Relaxed point defects in CdAsAl7CaMn11Si11O48 (P1)

Each is one defect in a periodic cell, named by the atoms that it adds and removes. Nearby atoms may have rearranged, and its site needn't be the most stable one. Unless it was free, the lattice is the bulk crystal's, which may come from another functional.

One O vacancy (Al7AsCaCdMn11O47Si11, net moment 5 μB), relaxed in r2SCAN+U:
79
Lattice="-3.3132 -4.7632 -8.2873 3.4395 -9.5751 -0.0143 -3.304 -19.139 0.0012" pbc="T T T"
Cd -6.519 -23.861 -8.263
Al -4.965 -14.366 -8.265
Al -1.623 -9.526 -8.28
O -3.152 -24.939 -8.237
O -2.149 -17.768 -7.56
O -2.799 -10.907 -7.607
O -2.206 -20.441 -7.411
O -2.703 -8.213 -7.415
Si -2.488 -16.181 -7.253
Ca -2.4 -30.411 -7.244
Mn -2.392 -26.855 -7.197
O -4.086 -15.733 -7.249
O -0.914 -12.793 -7.167
Si -2.508 -12.485 -7.195
O -3.878 -28.789 -6.684
O -2.072 -23.088 -6.652
O -4.389 -18.973 -6.745
O -2.736 -5.611 -6.368
Si -2.448 -21.542 -6.224
Mn -0.752 -19.123 -6.25
Si -2.427 -7.198 -6.153
Mn -4.037 -23.983 -5.92
O -4.123 -26.214 -5.772
O -4.052 -21.757 -5.847
O -2.056 -15.727 -5.729
O -2.917 -12.962 -5.669
Si -4.119 -18.533 -5.176
Mn -0.771 -13.729 -5.154
O -1.649 -26.792 -5.059
Mn -4.104 -14.915 -5.146
Si -0.796 -10.161 -5.139
O -1.509 -20.912 -5.024
O 0.013 -17.413 -5.029
O 0.172 -11.473 -5.045
O -2.546 -18.225 -4.826
O -2.376 -10.462 -4.825
O -2.757 -24.469 -4.219
Al -1.584 -16.722 -4.187
O 1.306 -13.782 -4.197
Al 0.116 -21.524 -4.148
O -4.458 -19.721 -4.105
Al 1.754 -11.951 -4.137
Al 0.068 -7.211 -4.109
O -0.432 -9.034 -3.995
O -0.636 -15.239 -3.493
O -0.846 -23.007 -3.438
O -3.188 -16.03 -3.301
O -1.714 -12.584 -3.271
O -3.397 -21.994 -3.224
Mn -2.438 -19.778 -3.155
O -1.537 -6.697 -3.205
Si -2.423 -23.299 -3.094
Si 0.934 -14.953 -3.106
Mn -2.481 -8.987 -3.136
O -1.063 -17.782 -2.683
O -0.275 -20.523 -2.615
O 0.824 -11.788 -2.504
O 0.963 -7.291 -2.47
Si -0.733 -26.252 -2.153
Mn -2.47 -14.317 -2.066
Si -0.751 -11.97 -2.076
Mn 0.922 -9.573 -1.976
O -0.318 -27.799 -1.9
O -1.129 -10.443 -1.602
O 1.202 -14.496 -1.546
O 0.615 -4.625 -1.545
Si -0.686 -20.998 -1.094
O -2.279 -20.686 -1.137
O 0.935 -17.791 -1.055
Mn -0.803 -6.584 -1.064
As -0.811 -17.494 -0.966
Mn 2.607 -12.528 -1.044
O -0.498 -25.202 -0.903
O -0.997 -13.087 -0.899
O -0.388 -22.562 -0.659
O -1.04 -15.75 -0.747
O 1.65 -10.716 -0.171
Al 0.081 -14.355 -0.009
O -0.085 -8.507 -0.044
